Relaxed point defects in LaCuZnP2 (P3m1)

Each is one defect in a periodic cell, named by the atoms that it adds and removes. Nearby atoms may have rearranged, and its site needn't be the most stable one. Unless it was free, the lattice is the bulk crystal's, which may come from another functional.

La in place of one Cu atom (Cu9La11P20Zn10, charge +2), loosely relaxed in r2SCAN:
50
Lattice="-6.0827 -3.5119 -6.7896 -6.0827 -3.5119 6.7896 -8.1103 7.0237 0" pbc="T T T"
P -8.305 -2.509 -5.016
P -10.078 1.135 -5.013
Cu -10.165 -1.173 -4.411
La -6.058 -1.161 -4.362
Cu -16.191 2.236 -4.367
Cu -12.097 2.231 -4.376
Zn -12.202 -2.354 -2.604
Zn -8.286 -2.426 -2.584
Zn -14.23 1.188 -2.629
Zn -10.156 1.168 -2.627
Zn -6.148 1.387 -2.573
Zn -11.99 4.57 -2.551
P -8.164 -4.708 -1.86
P -14.216 -1.162 -1.909
P -10.2 -1.161 -1.872
P -2.028 -1.151 -1.857
P -12.184 2.328 -1.885
P -8.176 2.373 -1.857
P -6.176 -1.206 -1.716
La -14.273 -3.468 -0.08
La -10.048 -3.443 -0.034
La -4.124 -0.05 0.032
La -16.137 -0.049 -0.013
La -12.154 0.108 -0.005
La -8.105 6.923 -0.038
La -8.151 0.027 0.097
La -14.185 3.468 0.104
La -10.142 3.524 0.077
La -6.083 3.503 0.054
P -8.049 -2.332 1.804
P -12.113 -2.041 1.783
P -17.961 1.019 1.823
P -6.069 1.147 1.796
P -14.136 1.168 1.794
P -10.095 1.206 1.798
P -12.153 4.66 1.812
P -8.062 4.673 1.786
Cu -6.044 -1.181 2.449
Cu -14.214 -1.135 2.411
Cu -10.023 -1.104 2.418
Cu -12.116 2.332 2.441
Cu -8.055 2.348 2.401
Cu -16.103 2.368 2.425
Zn -8.136 -2.324 4.195
Zn -4.117 -2.334 4.202
Zn -14.209 1.173 4.177
Zn -10.189 1.199 4.164
P -10.172 -1.149 4.913
P -12.2 2.344 4.917
P -6.121 -1.161 4.998

La in place of one Cu atom (Cu9La11P20Zn10, charge +1, atomic moments summing to 0.5 μB), loosely relaxed in r2SCAN:
50
Lattice="-6.0827 -3.5119 -6.7896 -6.0827 -3.5119 6.7896 -8.1103 7.0237 0" pbc="T T T"
P -8.299 -2.504 -5.014
P -10.067 1.126 -5.01
P -14.147 1.171 -5.002
Cu -10.168 -1.183 -4.425
Cu -16.198 2.244 -4.381
Cu -12.09 2.234 -4.378
La -6.073 -1.14 -4.251
Zn -8.31 -2.453 -2.554
Zn -12.202 -2.349 -2.616
Zn -14.224 1.19 -2.626
Zn -10.146 1.16 -2.625
Zn -6.131 1.503 -2.6
Zn -11.936 4.542 -2.569
P -14.209 -1.162 -1.921
P -10.214 -1.168 -1.87
P -2.028 -1.149 -1.856
P -16.272 2.297 -1.854
P -12.169 2.325 -1.883
P -8.178 2.387 -1.845
P -6.191 -1.234 -1.643
La -14.225 -3.492 -0.072
La -10.085 -3.483 -0.029
La -16.129 -0.057 -0.004
La -4.131 -0.046 0.011
La -12.151 0.102 -0.007
La -8.108 6.965 -0.035
La -8.151 0.01 0.086
La -14.196 3.471 0.102
La -10.138 3.528 0.083
La -6.085 3.51 0.065
P -8.072 -2.342 1.805
P -12.118 -2.046 1.768
P -17.99 1.018 1.796
P -14.147 1.166 1.803
P -10.099 1.202 1.798
P -6.073 1.151 1.779
P -12.147 4.66 1.803
Cu -6.048 -1.181 2.432
Cu -14.21 -1.132 2.409
Cu -10.039 -1.105 2.405
Cu -12.123 2.329 2.438
Cu -8.056 2.341 2.402
Cu -16.126 2.35 2.409
Zn -8.137 -2.321 4.185
Zn -4.1 -2.349 4.192
Zn -14.205 1.189 4.192
Zn -10.177 1.208 4.167
P -6.115 -1.165 4.94
P -10.157 -1.122 4.922
P -12.194 2.345 4.92

La in place of one Zn atom (Cu10La11P20Zn9, charge +1), loosely relaxed in r2SCAN:
50
Lattice="-6.0827 -3.5119 -6.7896 -6.0827 -3.5119 6.7896 -8.1103 7.0237 0" pbc="T T T"
La -14.16 3.529 -6.727
P -8.082 -2.353 -4.999
P -10.085 1.146 -5.016
P -14.145 1.166 -5.001
Cu -10.105 -1.173 -4.369
Cu -6.172 -1.104 -4.439
Cu -12.102 2.192 -4.429
Cu -16.192 2.33 -4.372
Zn -8.226 -2.362 -2.603
Zn -12.209 -2.325 -2.598
Zn -14.282 1.089 -2.616
Zn -10.124 1.112 -2.612
Zn -6.18 1.261 -2.599
La -12.188 4.656 -2.569
P -8.148 -4.694 -1.883
P -14.241 -1.218 -1.876
P -10.193 -1.181 -1.868
P -6.35 -1.031 -1.859
P -1.838 -0.993 -1.863
P -8.182 2.396 -1.864
P -12.205 2.044 -1.84
La -14.193 -3.527 0.037
La -10.128 -3.468 0.002
La -16.162 -0.034 0.008
La -6.082 3.504 0.041
La -12.169 -0.068 0.105
La -8.164 0.04 0.1
La -4.057 0.063 0.122
La -14.242 3.462 0.114
La -10.089 3.466 0.151
P -18.161 1.201 1.597
P -12.132 4.673 1.747
P -12.136 -2.363 1.807
P -8.068 -2.327 1.782
P -14.146 1.151 1.796
P -10.116 1.166 1.835
P -6.049 1.176 1.798
Cu -14.17 -1.187 2.432
Cu -6.025 -1.174 2.412
Cu -12.132 2.338 2.437
Cu -8.054 2.332 2.448
Cu -16.103 2.388 2.357
Cu -10.1 -1.191 2.456
Zn -4.079 -2.33 4.181
Zn -8.112 -2.215 4.177
Zn -14.151 1.2 4.199
Zn -10.185 1.151 4.223
P -10.19 -1.174 4.923
P -6.084 -1.128 4.905
P -12.161 2.361 4.923

Cu in place of one P atom (Cu11La10P19Zn10, charge +2), loosely relaxed in r2SCAN:
50
Lattice="-6.0827 -3.5119 -6.7896 -6.0827 -3.5119 6.7896 -8.1103 7.0237 0" pbc="T T T"
P -8.065 -2.355 -4.995
P -14.152 1.191 -5.006
P -10.104 1.19 -4.989
Cu -10.096 -1.159 -4.365
Cu -16.183 2.329 -4.4
Cu -6.254 -1.036 -4.277
Cu -12.131 2.145 -4.287
Zn -8.138 -2.358 -2.599
Zn -12.209 -2.331 -2.596
Zn -14.246 1.175 -2.62
Zn -10.134 1.168 -2.595
Zn -6.098 1.203 -2.616
Zn -12.186 4.669 -2.471
P -8.161 -4.69 -1.873
P -14.238 -1.151 -1.862
P -10.158 -1.164 -1.866
P -6.081 -1.183 -1.913
P -2.072 -1.178 -1.927
P -12.185 2.344 -1.93
P -8.125 2.333 -1.88
La -14.185 -3.526 0.034
La -10.137 -3.458 -0.048
La -16.173 -0.018 -0.011
La -0.064 -0.034 -0.027
La -6.078 3.518 0.045
La -12.156 -0.001 0.07
La -8.096 0.016 0.058
La -4.063 0.016 0.081
La -14.207 3.485 0.066
La -10.12 3.484 0.078
P -8.087 -2.365 1.778
P -12.101 -2.345 1.767
P -14.163 1.147 1.783
P -10.084 1.158 1.804
P -6.042 1.165 1.815
P -12.121 4.67 1.784
Cu -10.155 -5.836 1.912
Cu -14.158 -1.183 2.404
Cu -10.086 -1.181 2.406
Cu -6.037 -1.198 2.402
Cu -12.121 2.333 2.418
Cu -8.048 2.335 2.417
Cu -15.995 2.442 2.506
Zn -8.166 -2.297 4.174
Zn -4.096 -2.341 4.175
Zn -14.196 1.145 4.185
Zn -10.183 1.168 4.19
P -10.176 -1.163 4.916
P -6.122 -1.168 4.913
P -12.203 2.352 4.925

Cu in place of one P atom (Cu11La10P19Zn10, charge -2), relaxed in r2SCAN:
50
Lattice="-6.0827 -3.5119 -6.7896 -6.0827 -3.5119 6.7896 -8.1103 7.0237 0" pbc="T T T"
La -14.191 3.504 -6.741
P -8.064 -2.348 -4.993
P -10.101 1.156 -5.003
Cu -6.062 -1.211 -4.477
Cu -10.1 -1.187 -4.375
Cu -16.184 2.331 -4.358
Cu -12.112 2.339 -4.378
Zn -12.232 -2.323 -2.59
Zn -8.097 -2.299 -2.555
Zn -10.171 1.132 -2.592
Zn -14.237 1.176 -2.605
Zn -6.142 1.19 -2.459
Zn -4.097 -2.348 -2.449
P -8.183 -4.703 -1.864
P -10.205 -1.203 -1.872
P -14.257 -1.148 -1.876
Cu -6.059 -1.134 -1.896
P -1.996 -1.127 -1.878
P -12.175 2.262 -1.887
P -8.202 2.418 -1.904
La -8.105 0.005 -0.02
La -4.053 -0.013 0.013
La -14.181 3.513 -0.021
La -10.152 3.513 0.027
La -6.086 3.487 0.036
La -14.196 -3.521 0.056
La -10.136 -3.512 0.063
La -16.222 0.008 0.062
La -12.18 -0.01 0.06
P -8.059 -2.339 1.769
P -14.16 1.178 1.766
P -10.09 1.168 1.758
P -6.048 1.161 1.796
P -12.13 4.679 1.8
P -8.069 4.673 1.783
P -12.127 -2.375 1.89
P -18.219 1.159 1.851
Cu -14.146 -1.169 2.417
Cu -10.099 -1.17 2.418
Cu -6.053 -1.175 2.371
Cu -16.192 2.332 2.416
Cu -12.123 2.333 2.398
Cu -8.075 2.336 2.386
Zn -4.092 -2.355 4.196
Zn -8.138 -2.306 4.187
Zn -14.227 1.23 4.175
Zn -10.149 1.197 4.172
P -6.108 -1.155 4.922
P -10.121 -1.082 4.913
P -12.191 2.323 4.914

Cu in place of one P atom (Cu11La10P19Zn10, charge -4), relaxed in r2SCAN:
50
Lattice="-6.0827 -3.5119 -6.7896 -6.0827 -3.5119 6.7896 -8.1103 7.0237 0" pbc="T T T"
La -6.097 -3.493 -6.715
P -10.089 1.146 -5.012
P -8.045 -2.336 -4.929
Cu -8.089 -4.667 -4.388
Cu -10.098 -1.194 -4.387
Cu -5.991 -1.174 -4.372
Cu -12.102 2.346 -4.385
Zn -12.23 -2.321 -2.599
Zn -14.238 1.138 -2.6
Zn -10.204 1.155 -2.599
Zn -8.092 -2.313 -2.453
Zn -4.175 -2.254 -2.503
Zn -6.112 1.094 -2.474
P -14.246 -1.18 -1.858
P -10.252 -1.162 -1.882
P -2.016 -1.132 -1.883
P -16.282 2.238 -1.877
P -12.202 2.304 -1.902
P -8.204 2.406 -1.918
Cu -6.118 -1.161 -1.741
La -6.109 -3.486 -0.064
La -8.123 -0.005 -0.068
La -4.07 -0.011 -0.056
La -10.149 3.498 0.008
La -6.08 3.47 0.026
La -14.168 -3.536 0.088
La -10.099 -3.499 0.052
La -16.222 0.006 0.064
La -12.159 -0.011 0.062
P -12.099 -2.356 1.843
P -8.062 -2.334 1.813
P -18.195 1.171 1.793
P -14.158 1.181 1.767
P -10.104 1.185 1.791
P -6.056 1.163 1.798
P -12.129 4.688 1.781
P -8.068 4.679 1.778
Cu -6.05 -1.171 2.347
Cu -14.113 -1.164 2.417
Cu -10.098 -1.154 2.391
Cu -16.179 2.33 2.396
Cu -8.084 2.342 2.377
Cu -12.139 2.355 2.377
Zn -8.117 -2.305 4.196
Zn -14.241 1.218 4.178
Zn -10.155 1.184 4.188
Zn -12.185 4.626 4.168
P -6.075 -1.156 4.924
P -10.108 -1.093 4.927
P -12.21 2.312 4.933

Cu in place of one P atom (Cu11La10P19Zn10, charge +1, atomic moments summing to 0.5 μB), relaxed in r2SCAN:
50
Lattice="-6.0827 -3.5119 -6.7896 -6.0827 -3.5119 6.7896 -8.1103 7.0237 0" pbc="T T T"
P -8.061 -2.353 -5
P -14.151 1.189 -5.01
P -10.102 1.185 -4.987
Cu -10.092 -1.165 -4.365
Cu -16.175 2.332 -4.392
Cu -6.251 -1.044 -4.259
Cu -12.132 2.141 -4.263
Zn -8.133 -2.352 -2.598
Zn -12.218 -2.327 -2.604
Zn -10.153 1.15 -2.586
Zn -14.237 1.178 -2.615
Zn -6.105 1.189 -2.601
Zn -12.166 4.677 -2.594
P -8.139 -4.676 -1.875
P -10.164 -1.18 -1.865
P -6.076 -1.185 -1.883
P -2.063 -1.172 -1.892
P -14.246 -1.145 -1.867
P -12.183 2.343 -1.895
P -8.139 2.331 -1.876
La -14.195 -3.512 0.037
La -10.137 -3.499 -0.02
La -16.216 -0.006 0.016
La -0.026 -0.012 -0.014
La -6.077 3.516 0.045
La -12.163 -0.014 0.064
La -8.102 0.006 0.05
La -4.057 0.002 0.066
La -14.194 3.502 0.057
La -10.129 3.492 0.064
Cu -10.165 -5.847 1.825
P -8.082 -2.366 1.784
P -12.106 -2.346 1.778
P -14.161 1.155 1.785
P -10.085 1.161 1.792
P -6.038 1.162 1.798
P -12.115 4.673 1.794
Cu -14.157 -1.177 2.409
Cu -10.085 -1.181 2.4
Cu -6.036 -1.193 2.407
Cu -12.117 2.332 2.419
Cu -8.05 2.338 2.416
Cu -16.004 2.437 2.531
Zn -8.164 -2.304 4.185
Zn -4.088 -2.327 4.195
Zn -14.202 1.154 4.192
Zn -10.182 1.173 4.178
P -10.179 -1.163 4.917
P -6.138 -1.154 4.904
P -12.202 2.343 4.911

Cu in place of one P atom (Cu11La10P19Zn10, charge -1, atomic moments summing to 0.6 μB), loosely relaxed in r2SCAN:
50
Lattice="-6.0827 -3.5119 -6.7896 -6.0827 -3.5119 6.7896 -8.1103 7.0237 0" pbc="T T T"
La -14.196 3.504 -6.737
P -8.057 -2.336 -4.988
P -10.102 1.166 -4.998
Cu -10.101 -1.182 -4.371
Cu -6.065 -1.19 -4.449
Cu -16.181 2.329 -4.352
Cu -12.115 2.338 -4.372
Zn -12.24 -2.322 -2.591
Zn -8.141 -2.311 -2.559
Zn -10.184 1.146 -2.598
Zn -14.255 1.194 -2.613
Zn -4.038 -2.319 -2.504
Zn -6.096 1.207 -2.521
P -8.198 -4.695 -1.87
P -10.221 -1.189 -1.873
Cu -6.077 -1.163 -1.926
P -14.262 -1.14 -1.875
P -12.199 2.31 -1.877
P -8.169 2.359 -1.899
P -10.1 5.873 -1.866
La -10.128 -3.512 0.047
La -6.08 -3.508 -0.002
La -12.177 0.002 0.038
La -8.104 -0.011 -0.002
La -10.142 3.509 0.036
La -6.081 3.49 0.045
La -14.205 -3.517 0.052
La -16.224 0.009 0.056
La -4.032 -0.002 0.061
P -8.061 -2.342 1.779
P -14.163 1.186 1.762
P -10.083 1.16 1.761
P -6.045 1.159 1.794
P -12.122 4.668 1.797
P -8.066 4.676 1.784
P -12.133 -2.355 1.871
P -18.226 1.176 1.852
Cu -10.097 -1.165 2.417
Cu -6.046 -1.178 2.389
Cu -14.151 -1.15 2.405
Cu -16.187 2.339 2.417
Cu -12.12 2.329 2.407
Cu -8.07 2.334 2.397
Zn -4.108 -2.366 4.2
Zn -8.133 -2.329 4.193
Zn -14.208 1.18 4.166
Zn -10.161 1.189 4.172
P -6.118 -1.156 4.925
P -10.131 -1.117 4.919
P -12.198 2.312 4.917

Cu in place of one P atom (Cu11La10P19Zn10, charge -3, atomic moments summing to 0.5 μB), loosely relaxed in r2SCAN:
50
Lattice="-6.0827 -3.5119 -6.7896 -6.0827 -3.5119 6.7896 -8.1103 7.0237 0" pbc="T T T"
La -6.086 -3.508 -6.726
P -8.054 -2.343 -4.968
P -10.095 1.151 -5.006
Cu -10.098 -1.192 -4.38
Cu -6.028 -1.19 -4.43
Cu -16.192 2.343 -4.376
Cu -12.108 2.342 -4.381
Zn -12.231 -2.321 -2.592
Zn -10.186 1.143 -2.594
Zn -14.236 1.154 -2.601
Zn -8.096 -2.32 -2.513
Zn -4.137 -2.295 -2.478
Zn -6.12 1.141 -2.474
P -14.25 -1.162 -1.861
P -10.228 -1.187 -1.88
P -2.004 -1.123 -1.874
P -16.292 2.272 -1.873
P -12.187 2.283 -1.892
P -8.201 2.412 -1.908
Cu -6.102 -1.153 -1.819
La -6.093 -3.484 -0.046
La -8.101 -0.015 -0.046
La -4.066 -0.012 -0.026
La -10.152 3.505 0.017
La -6.077 3.481 0.031
La -14.188 -3.529 0.076
La -10.115 -3.502 0.061
La -16.222 0.01 0.064
La -12.162 -0.008 0.059
P -8.061 -2.338 1.796
P -18.204 1.164 1.818
P -14.159 1.179 1.769
P -10.096 1.176 1.772
P -6.051 1.161 1.798
P -12.13 4.684 1.787
P -8.067 4.673 1.781
P -12.111 -2.363 1.853
Cu -14.129 -1.169 2.42
Cu -10.098 -1.165 2.41
Cu -6.052 -1.173 2.362
Cu -16.186 2.332 2.411
Cu -12.133 2.345 2.389
Cu -8.08 2.337 2.382
Zn -8.13 -2.301 4.193
Zn -14.236 1.224 4.179
Zn -10.152 1.196 4.179
Zn -12.2 4.65 4.179
P -6.095 -1.154 4.928
P -10.113 -1.081 4.923
P -12.202 2.319 4.924

Cu in place of one La atom (Cu11La9P20Zn10, charge -2), loosely relaxed in r2SCAN:
50
Lattice="-6.0827 -3.5119 -6.7896 -6.0827 -3.5119 6.7896 -8.1103 7.0237 0" pbc="T T T"
Cu -14.138 3.49 -5.214
P -8.044 -2.37 -5.028
P -10.076 1.156 -5.046
Cu -10.149 -1.155 -4.395
Cu -6.042 -1.122 -4.362
Cu -16.251 2.304 -4.369
Cu -12.052 2.294 -4.345
Zn -12.208 -2.376 -2.655
Zn -8.181 -2.331 -2.648
Zn -4.042 -2.289 -2.648
Zn -14.239 1.153 -2.636
Zn -10.174 1.18 -2.631
Zn -6.116 1.169 -2.614
P -8.176 -4.691 -1.88
P -14.234 -1.19 -1.898
P -10.197 -1.162 -1.893
P -6.127 -1.172 -1.876
P -2.06 -1.151 -1.9
P -12.205 2.353 -1.873
P -8.145 2.364 -1.918
La -14.149 -3.602 0.013
La -10.17 -3.597 0.021
La -6.1 -3.505 0.027
La -16.295 -0.022 0.01
La -12.173 -0.023 0.012
La -8.103 -0.004 0.016
La -3.977 -0.005 0.02
La -10.093 3.608 0.014
La -6.12 3.587 0.01
P -8.079 -2.349 1.738
P -14.162 1.15 1.732
P -10.096 1.173 1.71
P -6.043 1.189 1.713
P -12.128 4.678 1.745
P -12.118 -2.351 1.761
P -18.216 1.145 1.75
P -8.078 4.693 1.775
Cu -14.144 -1.174 2.364
Cu -10.083 -1.179 2.371
Cu -6.035 -1.166 2.379
Cu -16.145 2.346 2.419
Cu -12.116 2.333 2.362
Cu -8.075 2.292 2.394
Zn -10.213 1.197 4.128
Zn -8.112 -2.356 4.182
Zn -4.143 -2.378 4.198
Zn -14.233 1.244 4.175
P -10.174 -1.158 4.875
P -6.12 -1.164 4.856
P -12.209 2.343 4.862

Cu in place of one La atom (Cu11La9P20Zn10, charge -1, atomic moments summing to 0.7 μB), loosely relaxed in r2SCAN:
50
Lattice="-6.0827 -3.5119 -6.7896 -6.0827 -3.5119 6.7896 -8.1103 7.0237 0" pbc="T T T"
Cu -14.159 3.501 -5.209
P -8.051 -2.37 -5.001
P -14.164 1.197 -5.002
P -10.076 1.15 -5.041
Cu -10.134 -1.167 -4.402
Cu -6.029 -1.128 -4.394
Cu -16.241 2.293 -4.392
Cu -12.053 2.288 -4.341
Zn -12.204 -2.379 -2.652
Zn -8.169 -2.323 -2.622
Zn -4.039 -2.295 -2.645
Zn -14.233 1.154 -2.629
Zn -10.168 1.176 -2.629
Zn -6.117 1.177 -2.617
P -8.172 -4.693 -1.886
P -14.23 -1.188 -1.896
P -10.193 -1.164 -1.885
P -6.118 -1.168 -1.877
P -2.061 -1.15 -1.903
P -12.199 2.347 -1.873
P -8.144 2.362 -1.913
La -14.16 -3.592 -0.014
La -10.167 -3.592 -0.003
La -6.109 -3.509 0.022
La -16.285 -0.019 -0.002
La -12.176 -0.013 0.014
La -8.098 0.001 0.013
La -3.995 0.007 -0.003
La -10.104 3.596 -0.003
La -6.111 3.573 -0.003
P -8.089 -2.353 1.743
P -14.166 1.152 1.742
P -10.096 1.184 1.721
P -6.04 1.188 1.722
P -12.127 4.69 1.749
P -12.125 -2.358 1.763
P -18.234 1.135 1.761
Cu -14.149 -1.173 2.361
Cu -10.085 -1.178 2.363
Cu -6.037 -1.17 2.375
Cu -12.118 2.343 2.368
Cu -8.069 2.273 2.413
Cu -16.137 2.352 2.424
Zn -10.215 1.2 4.133
Zn -8.112 -2.352 4.18
Zn -4.148 -2.382 4.197
Zn -14.233 1.24 4.183
P -10.174 -1.153 4.874
P -6.118 -1.167 4.86
P -12.211 2.343 4.872

Zn in place of one P atom (Cu10La10P19Zn11, charge +1), relaxed in r2SCAN:
50
Lattice="-6.0827 -3.5119 -6.7896 -6.0827 -3.5119 6.7896 -8.1103 7.0237 0" pbc="T T T"
P -8.055 -2.355 -4.995
P -14.155 1.201 -5.006
P -10.106 1.192 -4.988
Cu -10.094 -1.16 -4.358
Cu -16.178 2.333 -4.383
Cu -6.281 -1.034 -4.23
Cu -12.137 2.12 -4.23
Zn -8.143 -2.352 -2.597
Zn -12.229 -2.329 -2.608
Zn -10.166 1.146 -2.584
Zn -14.249 1.177 -2.615
Zn -6.127 1.19 -2.587
Zn -12.188 4.659 -2.539
P -8.145 -4.675 -1.871
P -10.178 -1.177 -1.873
P -6.096 -1.185 -1.856
P -2.085 -1.185 -1.873
P -14.254 -1.149 -1.879
P -12.194 2.326 -1.858
P -8.159 2.32 -1.863
La -0.057 -0.022 -0.052
La -14.203 -3.519 0.039
La -10.141 -3.478 -0.045
La -16.208 -0.02 -0.006
La -12.18 -0.02 0.072
La -8.114 0.003 0.063
La -4.06 -0.003 0.07
La -14.2 3.493 0.066
La -10.143 3.489 0.073
La -6.088 3.509 0.053
P -12.104 -2.358 1.791
P -8.094 -2.378 1.792
P -14.173 1.146 1.797
P -10.092 1.16 1.806
P -6.039 1.16 1.799
P -12.123 4.67 1.806
Zn -10.188 -5.851 1.858
Cu -14.157 -1.182 2.419
Cu -10.089 -1.182 2.4
Cu -6.042 -1.195 2.419
Cu -12.124 2.327 2.434
Cu -8.054 2.343 2.425
Cu -15.979 2.448 2.563
Zn -8.182 -2.307 4.189
Zn -4.098 -2.331 4.204
Zn -14.224 1.13 4.205
Zn -10.197 1.161 4.189
P -10.193 -1.174 4.927
P -6.158 -1.154 4.899
P -12.221 2.329 4.909

Zn in place of one P atom (Cu10La10P19Zn11, charge +3), relaxed in r2SCAN:
50
Lattice="-6.0827 -3.5119 -6.7896 -6.0827 -3.5119 6.7896 -8.1103 7.0237 0" pbc="T T T"
P -8.066 -2.351 -4.999
P -14.16 1.207 -4.999
P -10.111 1.195 -4.99
Cu -10.105 -1.149 -4.359
Cu -16.197 2.331 -4.407
Cu -6.313 -1.003 -4.261
Cu -12.135 2.098 -4.264
Zn -8.154 -2.371 -2.61
Zn -12.214 -2.335 -2.598
Zn -14.266 1.175 -2.614
Zn -10.127 1.168 -2.594
Zn -6.101 1.212 -2.61
Zn -12.201 4.656 -2.247
P -8.182 -4.696 -1.875
P -14.241 -1.155 -1.869
P -10.167 -1.16 -1.873
P -6.095 -1.187 -1.917
P -2.083 -1.193 -1.925
P -12.192 2.333 -1.92
P -8.131 2.314 -1.871
La -10.146 -3.434 -0.088
La -0.106 -0.057 -0.074
La -16.159 -0.04 -0.054
La -14.188 -3.528 0.016
La -6.083 3.52 0.038
La -12.164 -0.009 0.07
La -8.107 0.015 0.069
La -4.08 0.026 0.096
La -14.234 3.469 0.075
La -10.124 3.467 0.103
P -8.101 -2.378 1.784
P -12.104 -2.348 1.769
P -14.175 1.135 1.788
P -10.092 1.153 1.812
P -6.053 1.169 1.819
P -12.135 4.665 1.775
Zn -10.184 -5.842 2.075
Cu -14.168 -1.188 2.411
Cu -10.091 -1.186 2.411
Cu -6.043 -1.201 2.404
Cu -12.132 2.331 2.421
Cu -8.052 2.337 2.428
Cu -15.947 2.461 2.54
Zn -8.185 -2.292 4.177
Zn -4.117 -2.348 4.16
Zn -14.197 1.103 4.194
Zn -10.197 1.16 4.193
P -10.183 -1.167 4.92
P -6.135 -1.171 4.913
P -12.218 2.346 4.924

Zn in place of one P atom (Cu10La10P19Zn11, charge -1), relaxed in r2SCAN:
50
Lattice="-6.0827 -3.5119 -6.7896 -6.0827 -3.5119 6.7896 -8.1103 7.0237 0" pbc="T T T"
La -14.188 3.491 -6.753
P -8.058 -2.349 -4.985
P -14.154 1.161 -4.995
P -10.1 1.16 -4.993
Cu -6.035 -1.226 -4.633
Cu -10.093 -1.185 -4.371
Cu -16.181 2.326 -4.354
Cu -12.12 2.338 -4.368
Zn -12.234 -2.327 -2.593
Zn -10.172 1.141 -2.591
Zn -14.226 1.189 -2.598
Zn -8.179 -2.349 -2.54
Zn -12.165 4.674 -2.479
Zn -6.125 1.281 -2.447
Zn -6.097 -1.119 -2.056
P -8.19 -4.719 -1.867
P -10.221 -1.191 -1.866
P -14.243 -1.139 -1.866
P -2.004 -1.137 -1.875
P -12.172 2.286 -1.871
P -8.194 2.417 -1.889
La -10.113 -3.51 0.046
La -8.132 0.017 0.02
La -4.038 -0.005 0.036
La -14.181 3.495 0.008
La -10.149 3.509 0.044
La -14.203 -3.519 0.054
La -16.22 0.001 0.059
La -12.171 -0.014 0.066
La -6.08 3.498 0.06
P -8.056 -2.34 1.771
P -18.214 1.153 1.835
P -14.16 1.173 1.772
P -10.094 1.168 1.779
P -6.043 1.158 1.793
P -12.132 4.677 1.789
P -12.123 -2.391 1.91
Cu -14.145 -1.178 2.426
Cu -10.098 -1.173 2.431
Cu -6.048 -1.18 2.365
Cu -16.195 2.329 2.42
Cu -12.123 2.332 2.415
Cu -8.07 2.335 2.407
Zn -4.109 -2.365 4.194
Zn -8.145 -2.312 4.189
Zn -14.227 1.225 4.181
Zn -10.142 1.214 4.191
P -6.115 -1.159 4.917
P -10.124 -1.077 4.924
P -12.192 2.321 4.915

Zn in place of one P atom (Cu10La10P19Zn11, charge -3), loosely relaxed in r2SCAN:
50
Lattice="-6.0827 -3.5119 -6.7896 -6.0827 -3.5119 6.7896 -8.1103 7.0237 0" pbc="T T T"
La -6.091 -3.499 -6.727
P -10.084 1.152 -5.005
P -8.044 -2.336 -4.943
Cu -5.989 -1.183 -4.477
Cu -8.084 -4.668 -4.388
Cu -10.093 -1.192 -4.381
Cu -12.102 2.345 -4.377
Zn -12.231 -2.321 -2.598
Zn -14.23 1.154 -2.605
Zn -10.191 1.15 -2.598
Zn -8.15 -2.353 -2.479
Zn -4.129 -2.304 -2.525
Zn -6.135 1.172 -2.494
P -14.239 -1.167 -1.855
P -10.243 -1.171 -1.877
P -2.03 -1.142 -1.876
P -16.284 2.254 -1.876
P -12.189 2.302 -1.888
P -8.198 2.411 -1.896
Zn -6.125 -1.159 -1.846
La -6.103 -3.502 -0.031
La -8.128 0.002 -0.034
La -4.058 -0.002 -0.03
La -10.144 3.499 0.03
La -6.079 3.489 0.047
La -14.173 -3.531 0.077
La -10.109 -3.51 0.05
La -16.213 0.007 0.064
La -12.156 -0.012 0.07
P -12.102 -2.36 1.835
P -8.064 -2.339 1.805
P -18.191 1.164 1.786
P -14.151 1.176 1.782
P -10.1 1.179 1.802
P -6.05 1.165 1.796
P -12.126 4.689 1.78
P -8.067 4.681 1.783
Cu -14.116 -1.168 2.427
Cu -10.098 -1.167 2.404
Cu -6.049 -1.173 2.357
Cu -16.179 2.328 2.408
Cu -8.076 2.339 2.397
Cu -12.133 2.355 2.393
Zn -8.144 -2.314 4.191
Zn -14.235 1.225 4.191
Zn -10.151 1.195 4.198
Zn -12.195 4.639 4.168
P -6.097 -1.161 4.915
P -10.134 -1.095 4.929
P -12.204 2.323 4.936

Zn in place of one P atom (Cu10La10P19Zn11, charge +2, atomic moments summing to 0.5 μB), loosely relaxed in r2SCAN:
50
Lattice="-6.0827 -3.5119 -6.7896 -6.0827 -3.5119 6.7896 -8.1103 7.0237 0" pbc="T T T"
P -8.064 -2.356 -5.001
P -14.16 1.201 -5.008
P -10.109 1.194 -4.992
Cu -10.099 -1.157 -4.364
Cu -16.186 2.332 -4.395
Cu -6.309 -1.015 -4.241
Cu -12.138 2.091 -4.243
Zn -8.146 -2.358 -2.604
Zn -12.22 -2.33 -2.605
Zn -14.255 1.175 -2.619
Zn -10.151 1.151 -2.59
Zn -6.115 1.197 -2.598
Zn -12.195 4.662 -2.389
P -8.156 -4.681 -1.874
P -14.25 -1.153 -1.872
P -10.171 -1.174 -1.873
P -6.1 -1.183 -1.877
P -2.075 -1.185 -1.895
P -12.196 2.327 -1.884
P -8.146 2.316 -1.871
La -10.139 -3.462 -0.06
La -0.055 -0.022 -0.05
La -14.2 -3.533 0.031
La -16.211 -0.024 -0.028
La -6.087 3.519 0.046
La -6.103 -3.515 0.069
La -12.162 -0.008 0.072
La -8.105 -0.012 0.064
La -4.076 -0.001 0.085
La -10.139 3.48 0.086
P -12.104 -2.354 1.777
P -8.101 -2.378 1.786
P -14.175 1.141 1.787
P -10.092 1.157 1.808
P -6.047 1.163 1.807
P -12.129 4.669 1.794
Zn -10.185 -5.844 1.98
Cu -14.164 -1.185 2.411
Cu -10.092 -1.185 2.405
Cu -6.045 -1.199 2.411
Cu -12.128 2.328 2.427
Cu -8.053 2.339 2.423
Cu -15.96 2.457 2.547
Zn -8.183 -2.303 4.179
Zn -4.1 -2.334 4.185
Zn -14.206 1.118 4.195
Zn -10.198 1.161 4.188
P -10.189 -1.171 4.922
P -6.147 -1.161 4.904
P -12.22 2.339 4.911
